Relaxed surfaces of IrCoFe2 (Fm-3m)

Miller indices refer to the conventional cell with roughly a = 5.9 Å. A slab's termination, or an adsorbate's site, needn't be the most stable one. Unless it was free, the lattice is the bulk crystal's, which may come from another functional.

A (110) slab (5 Co, 10 Fe and 5 Ir atoms, net moment 45.7 μB), relaxed in r2SCAN:
20
Lattice="4.157 0 0 0 5.879 0 0 0 22.6341" pbc="T T F"
Fe 2.079 1.482 7.11
Fe 2.079 4.397 7.11
Ir 0 0 7.252
Co 0 2.939 7.335
Fe 0 1.466 9.228
Ir 2.079 2.939 9.238
Fe 0 4.413 9.228
Co 2.079 0 9.252
Ir 0 0 11.317
Fe 2.079 1.471 11.317
Co 0 2.939 11.317
Fe 2.079 4.408 11.317
Co 2.079 0 13.382
Fe 0 1.466 13.406
Ir 2.079 2.939 13.396
Fe 0 4.413 13.406
Co 0 2.939 15.299
Ir 0 0 15.382
Fe 2.079 1.482 15.524
Fe 2.079 4.397 15.524

A (111) slab (4 Co, 8 Fe and 4 Ir atoms, net moment 36.9 μB), relaxed in r2SCAN with the first 6 atoms held:
16
Lattice="4.157 0 0 -2.0785 3.6001 0 0 0 27.0483" pbc="T T F"
Ir 0 2.4 11.403
Fe 2.079 1.2 12.251
Co 0 0 13.1
Fe 0 2.4 13.948
Ir 2.079 1.2 14.797
Fe 0 0 15.646
Fe 2.079 1.2 7.322
Ir 0 0 8.108
Fe 0 2.4 8.751
Co 2.079 1.2 9.741
Fe 0 0 10.57
Co 0 2.4 16.468
Fe 2.079 1.2 17.319
Ir 0 0 18.226
Fe 0 2.4 18.959
Co 2.079 1.2 19.596

A (331) slab (16 Co, 32 Fe and 16 Ir atoms, net moment 147.5 μB), relaxed in r2SCAN:
64
Lattice="4.157 0 0 0 18.1202 0 0 0 25.1098" pbc="T T F"
Co 0 2.679 7.429
Fe 2.079 1.248 7.551
Fe 0 10.38 7.597
Ir 2.079 9.006 7.952
Ir 0 18.054 7.993
Fe 0 7.554 8.114
Fe 2.079 16.62 8.16
Co 2.079 6.223 8.646
Co 0 15.28 8.733
Fe 0 4.818 8.768
Fe 2.079 13.857 8.8
Ir 2.079 3.332 9.073
Ir 0 12.43 9.215
Fe 2.079 11.037 9.368
Fe 0 1.875 9.57
Co 2.079 0.443 9.917
Co 0 9.537 9.867
Fe 2.079 8.114 10.191
Fe 0 17.145 10.262
Ir 0 6.677 10.518
Ir 2.079 15.726 10.575
Fe 2.079 5.222 10.806
Fe 0 14.299 10.907
Co 0 3.814 11.183
Co 2.079 12.889 11.217
Fe 2.079 2.392 11.497
Fe 0 11.455 11.521
Ir 2.079 10.042 11.845
Ir 0 0.96 11.932
Fe 0 8.598 12.192
Fe 2.079 17.646 12.259
Co 2.079 7.153 12.518
Co 0 16.213 12.591
Fe 0 5.719 12.851
Fe 2.079 14.768 12.918
Ir 2.079 4.285 13.178
Ir 0 13.323 13.265
Fe 0 2.853 13.613
Fe 2.079 11.91 13.589
Co 2.079 1.432 13.926
Co 0 10.476 13.893
Fe 2.079 9.066 14.202
Fe 0 0.023 14.304
Ir 0 7.64 14.534
Ir 2.079 16.689 14.592
Fe 2.079 6.22 14.848
Fe 0 15.251 14.919
Co 0 4.803 15.193
Co 2.079 13.828 15.243
Fe 2.079 3.371 15.54
Fe 0 12.328 15.741
Ir 2.079 10.936 15.895
Ir 0 1.913 16.036
Fe 2.079 0.428 16.342
Fe 0 9.508 16.31
Co 2.079 8.086 16.377
Co 0 17.142 16.464
Fe 0 6.746 16.95
Fe 2.079 15.811 16.996
Ir 2.079 5.311 17.116
Ir 0 14.359 17.158
Fe 2.079 12.985 17.513
Fe 0 3.997 17.559
Co 2.079 2.566 17.681

A (211) slab (9 Co, 18 Fe and 9 Ir atoms, net moment 83.3 μB), relaxed in r2SCAN:
36
Lattice="4.157 0 0 0 10.1827 0 0 0 23.9203" pbc="T T F"
Fe 0 4.315 7.224
Fe 0 9.444 7.231
Ir 0 6.884 7.313
Co 0 1.754 7.432
Fe 2.079 0.808 8.247
Ir 2.079 3.399 8.321
Fe 2.079 5.938 8.255
Co 2.079 8.513 8.381
Ir 0 0.008 9.587
Fe 0 2.55 9.581
Co 0 5.088 9.565
Fe 0 7.645 9.575
Fe 2.079 4.227 10.723
Co 2.079 1.694 10.775
Ir 2.079 6.775 10.752
Fe 2.079 9.338 10.755
Fe 0 5.933 11.948
Fe 0 0.856 11.972
Ir 0 3.394 11.96
Co 0 8.486 11.96
Co 2.079 5.094 13.145
Ir 2.079 0.013 13.168
Fe 2.079 2.562 13.197
Fe 2.079 7.633 13.165
Fe 0 4.238 14.339
Ir 0 6.78 14.333
Fe 0 9.326 14.345
Co 0 1.701 14.355
Co 2.079 8.458 15.54
Ir 2.079 3.39 15.6
Fe 2.079 0.851 15.665
Fe 2.079 5.981 15.673
Co 0 5.035 16.488
Ir 0 10.087 16.607
Fe 0 2.473 16.696
Fe 0 7.527 16.689
